Relaxed structures from a DFT study of CHCC adsorbed on Si-terminated tetragonal MoSi2(112)

They can include metastable forms and reference structures, such as a clean host or a free molecule. Learned potentials proposed many of the starting structures, and made any amorphous part.

A slab (C3HMo24Si60), relaxed in rev-vdW-DF2 with the first 48 atoms held:
88
Lattice="12.8556 0 0 -3.222 9.6417 0 0 0 25" pbc="T T F"
Si 3.178 3.18 6
Si 9.606 3.18 6
Si -0.039 6.394 6
Si 6.389 6.394 6
Si 3.172 9.608 6
Si 9.6 9.608 6
Si 5.609 2.397 6.673
Si 12.036 2.397 6.673
Si 2.392 5.611 6.673
Si 8.82 5.611 6.673
Si -0.825 8.825 6.673
Si 5.603 8.825 6.673
Mo 1.581 1.583 7.321
Mo 8.009 1.583 7.321
Mo 4.793 4.797 7.321
Mo 11.22 4.797 7.321
Mo 1.576 8.011 7.321
Mo 8.004 8.011 7.321
Si 3.982 0.769 7.968
Si 10.41 0.769 7.968
Si 0.765 3.983 7.968
Si 7.193 3.983 7.968
Si 3.977 7.197 7.968
Si 10.404 7.197 7.968
Si 3.196 3.199 8.641
Si 9.624 3.199 8.641
Si -0.02 6.413 8.641
Si 6.407 6.413 8.641
Si 3.191 9.627 8.641
Si 9.619 9.627 8.641
Mo 5.597 2.385 9.289
Mo 12.024 2.385 9.289
Mo 2.38 5.599 9.289
Mo 8.808 5.599 9.289
Mo -0.836 8.813 9.289
Mo 5.591 8.813 9.289
Si 1.57 1.571 9.937
Si 7.997 1.571 9.937
Si 4.781 4.785 9.937
Si 11.209 4.785 9.937
Si 1.564 7.999 9.937
Si 7.992 7.999 9.937
Si 4 0.787 10.609
Si 10.428 0.787 10.609
Si 0.784 4.001 10.609
Si 7.212 4.001 10.609
Si 3.995 7.215 10.609
Si 10.423 7.215 10.609
Mo 3.189 3.188 11.258
Mo 9.618 3.191 11.295
Mo -0.03 6.401 11.268
Mo 6.399 6.413 11.278
Mo 3.182 9.614 11.258
Mo 9.627 9.621 11.269
Si 2.391 5.617 11.848
Si -0.818 8.824 11.847
Si 5.614 2.398 11.854
Si 12.039 2.402 11.9
Si 8.827 5.616 11.854
Si 5.594 8.837 11.861
Si 1.625 1.585 12.641
Si 8.015 1.564 12.718
Si 4.784 4.782 12.725
Si 1.589 8.002 12.733
Si 8.007 8.024 12.708
Si 11.224 4.789 12.763
Mo 10.469 0.771 13.149
Mo 4.022 0.807 13.171
Mo 0.801 4.01 13.177
Mo 7.224 4.027 13.177
Mo 4.015 7.232 13.181
Mo -2.418 7.255 13.162
Si 3.203 3.153 13.86
Si 9.548 3.317 13.92
Si -0.001 6.37 13.866
Si 6.416 6.374 13.854
Si 3.234 9.59 13.852
Si 9.625 9.59 13.872
Si 5.775 2.318 14.343
Si 2.561 5.545 14.315
Si 8.87 5.708 14.344
Si -0.662 8.755 14.322
Si -0.521 2.249 14.458
Si 5.832 8.659 14.463
C 10.513 2.13 15.019
C 9.95 0.929 15.384
C 6.129 9.566 16.041
H 5.856 9.53 17.098

A slab (C3HMo24Si60), relaxed in rev-vdW-DF2 with the first 48 atoms held:
88
Lattice="12.8556 0 0 -3.222 9.6417 0 0 0 25" pbc="T T F"
Si 3.178 3.18 6
Si 9.606 3.18 6
Si -0.039 6.394 6
Si 6.389 6.394 6
Si 3.172 9.608 6
Si 9.6 9.608 6
Si 5.609 2.397 6.673
Si 12.036 2.397 6.673
Si 2.392 5.611 6.673
Si 8.82 5.611 6.673
Si -0.825 8.825 6.673
Si 5.603 8.825 6.673
Mo 1.581 1.583 7.321
Mo 8.009 1.583 7.321
Mo 4.793 4.797 7.321
Mo 11.22 4.797 7.321
Mo 1.576 8.011 7.321
Mo 8.004 8.011 7.321
Si 3.982 0.769 7.968
Si 10.41 0.769 7.968
Si 0.765 3.983 7.968
Si 7.193 3.983 7.968
Si 3.977 7.197 7.968
Si 10.404 7.197 7.968
Si 3.196 3.199 8.641
Si 9.624 3.199 8.641
Si -0.02 6.413 8.641
Si 6.407 6.413 8.641
Si 3.191 9.627 8.641
Si 9.619 9.627 8.641
Mo 5.597 2.385 9.289
Mo 12.024 2.385 9.289
Mo 2.38 5.599 9.289
Mo 8.808 5.599 9.289
Mo -0.836 8.813 9.289
Mo 5.591 8.813 9.289
Si 1.57 1.571 9.937
Si 7.997 1.571 9.937
Si 4.781 4.785 9.937
Si 11.209 4.785 9.937
Si 1.564 7.999 9.937
Si 7.992 7.999 9.937
Si 4 0.787 10.609
Si 10.428 0.787 10.609
Si 0.784 4.001 10.609
Si 7.212 4.001 10.609
Si 3.995 7.215 10.609
Si 10.423 7.215 10.609
Mo 3.196 3.188 11.246
Mo 9.617 3.19 11.246
Mo -0.029 6.407 11.302
Mo 6.4 6.41 11.275
Mo 3.181 9.636 11.3
Mo 9.608 9.627 11.256
Si 12.03 2.412 11.845
Si 8.833 5.564 11.849
Si 5.594 2.391 11.875
Si 2.401 5.597 11.887
Si -0.827 8.821 11.863
Si 5.589 8.794 11.962
Si 4.785 4.858 12.461
Si 8.023 1.621 12.629
Si 7.987 8.104 12.595
Si 1.553 1.577 12.696
Si 1.566 8.017 12.708
Si 11.18 4.795 12.776
Mo 4.028 0.827 13.229
Mo 10.433 0.837 13.151
Mo 7.196 3.947 13.19
Mo 0.83 3.997 13.169
Mo 3.988 7.224 13.202
Mo 10.394 7.252 13.177
Si 3.206 3.212 13.84
Si 12.738 0.014 13.862
Si 9.543 3.229 13.863
Si -0.185 6.465 13.894
Si 3.17 9.552 13.882
Si 8.324 6.061 14.181
Si 11.953 2.598 14.311
C 4.857 4.341 14.312
Si -1.004 9.119 14.335
Si 5.638 2.487 14.412
Si 2.029 5.862 14.363
Si 5.503 9.16 14.523
Si 6.152 6.904 14.763
C 4.757 5.676 14.958
C 3.516 6.299 15.337
H 3.514 7.097 16.084

A slab (C3HMo24Si60), relaxed in rev-vdW-DF2 with the first 48 atoms held:
88
Lattice="12.8556 0 0 -3.222 9.6417 0 0 0 25" pbc="T T F"
Si 3.178 3.18 6
Si 9.606 3.18 6
Si -0.039 6.394 6
Si 6.389 6.394 6
Si 3.172 9.608 6
Si 9.6 9.608 6
Si 5.609 2.397 6.673
Si 12.036 2.397 6.673
Si 2.392 5.611 6.673
Si 8.82 5.611 6.673
Si -0.825 8.825 6.673
Si 5.603 8.825 6.673
Mo 1.581 1.583 7.321
Mo 8.009 1.583 7.321
Mo 4.793 4.797 7.321
Mo 11.22 4.797 7.321
Mo 1.576 8.011 7.321
Mo 8.004 8.011 7.321
Si 3.982 0.769 7.968
Si 10.41 0.769 7.968
Si 0.765 3.983 7.968
Si 7.193 3.983 7.968
Si 3.977 7.197 7.968
Si 10.404 7.197 7.968
Si 3.196 3.199 8.641
Si 9.624 3.199 8.641
Si -0.02 6.413 8.641
Si 6.407 6.413 8.641
Si 3.191 9.627 8.641
Si 9.619 9.627 8.641
Mo 5.597 2.385 9.289
Mo 12.024 2.385 9.289
Mo 2.38 5.599 9.289
Mo 8.808 5.599 9.289
Mo -0.836 8.813 9.289
Mo 5.591 8.813 9.289
Si 1.57 1.571 9.937
Si 7.997 1.571 9.937
Si 4.781 4.785 9.937
Si 11.209 4.785 9.937
Si 1.564 7.999 9.937
Si 7.992 7.999 9.937
Si 4 0.787 10.609
Si 10.428 0.787 10.609
Si 0.784 4.001 10.609
Si 7.212 4.001 10.609
Si 3.995 7.215 10.609
Si 10.423 7.215 10.609
Mo 3.195 3.183 11.271
Mo 9.621 3.191 11.29
Mo -0.036 6.401 11.273
Mo 6.397 6.416 11.268
Mo 3.184 9.628 11.278
Mo 9.605 9.611 11.258
Si 5.579 2.408 11.87
Si 12.062 2.37 11.891
Si 2.373 5.618 11.911
Si 8.829 5.602 11.857
Si -0.803 8.811 11.851
Si 5.612 8.833 11.856
Si 1.593 1.563 12.59
Si 4.815 4.836 12.575
Si 7.99 1.581 12.686
Si 11.226 4.832 12.665
Si 7.984 8.038 12.724
Si 1.523 7.985 12.821
Mo 0.863 3.96 13.115
Mo 4.016 0.831 13.169
Mo 10.462 0.832 13.218
Mo 7.201 4.043 13.188
Mo 3.992 7.245 13.18
Mo 10.426 7.222 13.155
Si 9.466 3.217 13.868
Si 6.289 6.424 13.874
Si 3.142 9.614 13.878
Si 9.586 9.625 13.853
Si -0.134 6.537 13.999
Si 5.677 2.409 14.348
Si 3.107 3.143 14.256
Si 8.622 5.948 14.323
Si -0.906 9.012 14.33
Si 5.55 9.018 14.322
Si 11.739 3.037 14.423
Si 2.648 5.487 14.468
C 0.802 5.236 14.967
C 1.473 2.866 15.171
C 0.432 3.859 15.285
H 1.17 1.831 15.366
